Relaxed structures: MgS0.875Se0.125/Hg0.5Zn0.0625Cd0.4375S on GaAs(001)

Each layer is strained to the substrate's lattice, and an alloy is one quasirandom cell.

Bulk Hg0.5Zn0.0625Cd0.4375S, strained in its (001) plane (7 Cd, 8 Hg, 16 S and 1 Zn atoms), relaxed in r2SCAN+rVV10:
32
Lattice="7.9917 0 0 0 7.9917 0 0 0 12.3108" pbc="T T T"
Cd 4.014 4.029 0.727
Hg 7.988 4.038 0.724
Hg 4.004 7.946 0.711
Hg 7.979 7.952 0.717
S 2.016 4.021 2.277
S 5.988 3.996 2.288
S 1.996 7.979 2.289
S 5.991 7.985 2.299
Cd 1.996 5.997 3.847
Hg 2.004 2.006 3.854
Hg 5.996 1.997 3.856
Hg 5.986 5.988 3.863
S 7.985 2.007 5.443
S 0.011 5.977 5.398
S 3.975 5.995 5.408
S 4.011 2.002 5.453
Cd 4.024 4.02 6.972
Cd 7.958 4.015 6.981
Cd 4.031 7.973 6.963
Hg 7.96 7.969 6.981
S 1.997 3.996 8.463
S 2.02 7.99 8.479
S 5.989 4.138 8.569
S 5.977 7.856 8.588
Cd 2.001 2.002 9.988
Hg 5.984 2.006 9.969
Cd 2.003 5.988 10.006
Zn 5.988 5.991 10.007
S 4.112 5.97 11.407
S 7.877 5.994 11.389
S 0.01 2 11.519
S 3.979 2.011 11.538

A superlattice of the two layers (9 Cd, 14 Hg, 24 Mg, 45 S, 3 Se and 1 Zn atoms), relaxed in r2SCAN:
96
Lattice="7.9917 0 0 0 7.9917 0 0 0 35.6019" pbc="T T T"
Mg 0.073 3.994 0.738
Mg 3.925 3.999 0.726
Mg 0.011 0.006 0.801
Mg 3.989 0.001 0.79
S 2.004 0 2.215
S 5.992 -0.001 2.192
S 2.003 3.998 2.216
Se 5.991 3.998 2.183
Mg 2.01 1.997 3.611
Mg 2.003 5.997 3.621
Mg 5.987 1.942 3.652
Mg 5.994 6.052 3.662
S 0.012 1.991 5.012
S 3.989 1.991 5.045
S 0.012 6.003 5.039
S 3.989 6.002 5.05
Mg 0.009 0.016 6.425
Mg 0.002 3.982 6.413
Mg 4 3.994 6.441
Mg 3.994 0.002 6.453
S 1.988 0.016 7.829
S 6.01 0.017 7.83
S 1.988 3.98 7.829
S 6.009 3.98 7.83
Mg 1.94 5.999 9.194
Mg 6.059 5.995 9.204
Mg 1.996 1.991 9.253
Mg 6.001 1.998 9.264
S 0.01 1.984 10.667
S 3.992 1.985 10.659
S 0.01 6.009 10.667
Se 3.993 6.008 10.663
Mg 0.058 3.996 12.048
Mg 0.002 0.002 12.105
Mg 3.943 3.935 12.106
Mg 4 0.062 12.158
S 1.988 0.01 13.533
S 6.009 0.009 13.542
S 1.985 3.986 13.537
Se 6.012 3.988 13.552
Mg 2.004 5.997 14.936
Mg 6.004 1.933 15.028
Mg 1.987 1.995 14.951
Mg 5.991 6.059 15.014
S 0.023 1.984 16.371
S 3.974 2.002 16.354
S 0.025 6.012 16.35
S 3.975 5.978 16.361
Hg 3.956 -0.001 17.934
Hg 0.015 4.002 17.933
Cd 3.975 3.981 17.928
Hg 0.035 7.989 17.971
S 5.983 0.002 19.484
S 2.011 3.993 19.517
S 5.978 3.989 19.465
S 2.006 0.014 19.564
Hg 5.979 5.987 21.047
Hg 2.003 2.022 21.148
Hg 5.997 1.999 21.056
Cd 1.994 5.983 21.069
S 3.982 5.992 22.623
S 7.986 5.974 22.606
S 4.036 2.004 22.693
S 7.959 2.005 22.683
Cd 4.02 4.028 24.204
Cd 7.956 4.024 24.21
Cd 4.027 7.964 24.191
Hg 7.957 7.953 24.212
S 1.993 3.993 25.696
S 2.018 7.989 25.713
S 5.987 4.14 25.799
S 5.972 7.849 25.821
Cd 1.997 2 27.235
Hg 5.979 2.006 27.188
Cd 2 5.986 27.244
Zn 5.983 5.985 27.244
S 4.112 5.96 28.645
S 7.869 5.987 28.623
S 3.985 2.018 28.78
S 7.988 2.005 28.758
Cd 4.037 4.028 30.295
Hg 7.973 4.037 30.285
Hg 4.036 7.944 30.25
Hg 7.941 7.952 30.257
S 2.017 4.038 31.817
S 1.993 7.962 31.787
S 5.994 4.011 31.883
S 5.989 7.974 31.883
Hg 2.001 1.985 33.329
Hg 6 1.997 33.445
Cd 1.986 6.018 33.381
Hg 5.991 5.99 33.49
S 0.04 1.983 34.981
S 3.962 1.983 34.979
S 0.047 6.014 34.996
S 3.94 6.013 34.989
